Relaxed structures: PtSTe on WSeTe

In the stack, the two sheets are strained by up to about 3% to share a cell.

The stack (Pt7S7Se9Te16W9), relaxed in r2SCAN+rVV10:
48
Lattice="10.1001 0 0 -5.05 8.7469 0 0 0 24.0662" pbc="T T F"
Se 0 1.944 6.978
Se 3.367 1.944 6.978
Se 6.733 1.944 6.978
Se -1.684 4.859 6.977
Se 1.684 4.858 6.977
Se 5.049 4.859 6.978
Se -3.367 7.776 6.977
Se 0.001 7.775 6.976
Se 3.367 7.775 6.978
W 0 0 8.613
W 3.368 0.001 8.611
W 6.735 0 8.612
W -1.684 2.916 8.612
W 1.683 2.914 8.613
W 5.051 2.916 8.615
W -3.368 5.833 8.612
W 0 5.83 8.609
W 3.366 5.83 8.613
Te -0.001 1.944 10.497
Te 3.369 1.943 10.498
Te 6.734 1.944 10.497
Te -1.686 4.863 10.489
Te 1.68 4.856 10.493
Te 5.049 4.861 10.499
Te -3.364 7.778 10.493
Te 0.003 7.773 10.487
Te 3.366 7.772 10.496
Te 8.245 0.588 14.446
Te 1.755 1.837 14.446
Te 5.358 3.086 14.444
Te 2.478 5.586 14.448
Te 6.079 6.829 14.448
Te -1.13 4.333 14.451
Te -0.414 8.086 14.453
Pt 0.311 0.17 15.85
Pt 3.918 1.421 15.854
Pt 7.524 2.669 15.852
Pt 1.032 3.919 15.853
Pt 4.638 5.167 15.854
Pt -1.855 6.417 15.853
Pt 1.754 7.668 15.852
S 6.081 1.004 17.039
S -0.411 2.252 17.037
S 3.197 3.501 17.039
S 6.802 4.753 17.039
S 0.311 6.001 17.038
S 3.917 7.251 17.038
S -2.576 8.5 17.038
